Relaxed point defects in Pr2Pd21P6 (Fm-3m)

Each is one defect in a periodic cell, named by the atoms that it adds and removes. Nearby atoms may have rearranged, and its site needn't be the most stable one. Unless it was free, the lattice is the bulk crystal's, which may come from another functional.

One interstitial H atom (HP12Pd42Pr4), relaxed in r2SCAN with the lattice free:
59
Lattice="6.1001 -6.111 0.0126 -6.0856 -6.0965 -0.0074 -0.02 0.0052 -12.2023" pbc="T T T"
Pd 2.071 -10.114 -12.178
P -2.96 -6.105 -12.198
Pd -1.417 -7.48 -10.82
Pd 1.354 -7.49 -10.822
Pd -1.42 -4.723 -10.82
Pd 1.334 -4.742 -10.846
Pd -0.004 -10.141 -10.13
Pd -4.026 -6.095 -10.096
Pd 3.966 -6.123 -10.096
Pd -0.073 -2.13 -10.118
P -0.031 -6.08 -9.281
Pr 2.889 -3.026 -9.182
Pr 3.015 -9.163 -9.135
P -0.026 -0.061 -9.027
H -0.886 -9.535 -8.756
Pd 0.012 -8.173 -8.158
Pd -2.125 -6.115 -8.197
Pd 2.061 -6.105 -8.205
Pd -0.056 -3.991 -8.194
Pd 4.689 -7.485 -7.468
Pd -4.727 -4.735 -7.453
Pd 4.657 -4.718 -7.491
Pd 1.343 -1.378 -7.442
Pd -2.087 -8.216 -6.064
Pd 2.102 -8.2 -6.101
P -3.152 -6.12 -6.087
Pd -0.014 -6.092 -6.089
P 3.142 -6.094 -6.107
Pd -2.124 -4.007 -6.082
Pd 2.078 -3.995 -6.108
P -0.026 -2.944 -6.084
P 0.02 -9.282 -6.03
Pd 4.71 -7.491 -4.712
Pd -4.71 -4.73 -4.704
Pd 4.714 -4.739 -4.728
Pd 1.374 -1.393 -4.695
Pd 0.019 -8.195 -3.963
Pd -2.094 -6.109 -3.983
Pd 2.104 -6.095 -4.001
Pd -0.001 -4 -3.991
P -0.008 -0.01 -3.16
Pr -3.031 -9.157 -3.052
Pr -3.044 -3.048 -3.049
P 0.004 -6.09 -2.926
Pd 0.012 -10.114 -2.104
Pd -3.994 -6.104 -2.094
Pd 3.991 -6.107 -2.098
Pd -0.006 -2.105 -2.106
Pd -1.378 -7.481 -1.371
Pd 1.384 -7.482 -1.377
Pd -1.388 -4.727 -1.376
Pd 1.377 -4.724 -1.388
P 0.004 -9.022 -0.022
Pd 3.981 -8.218 -0.006
P 2.939 -6.109 0.007
Pd 6.085 -6.125 0.005
Pd 3.992 -4.004 0
P -0.019 -3.179 -0.021
Pd 2.083 -2.114 0
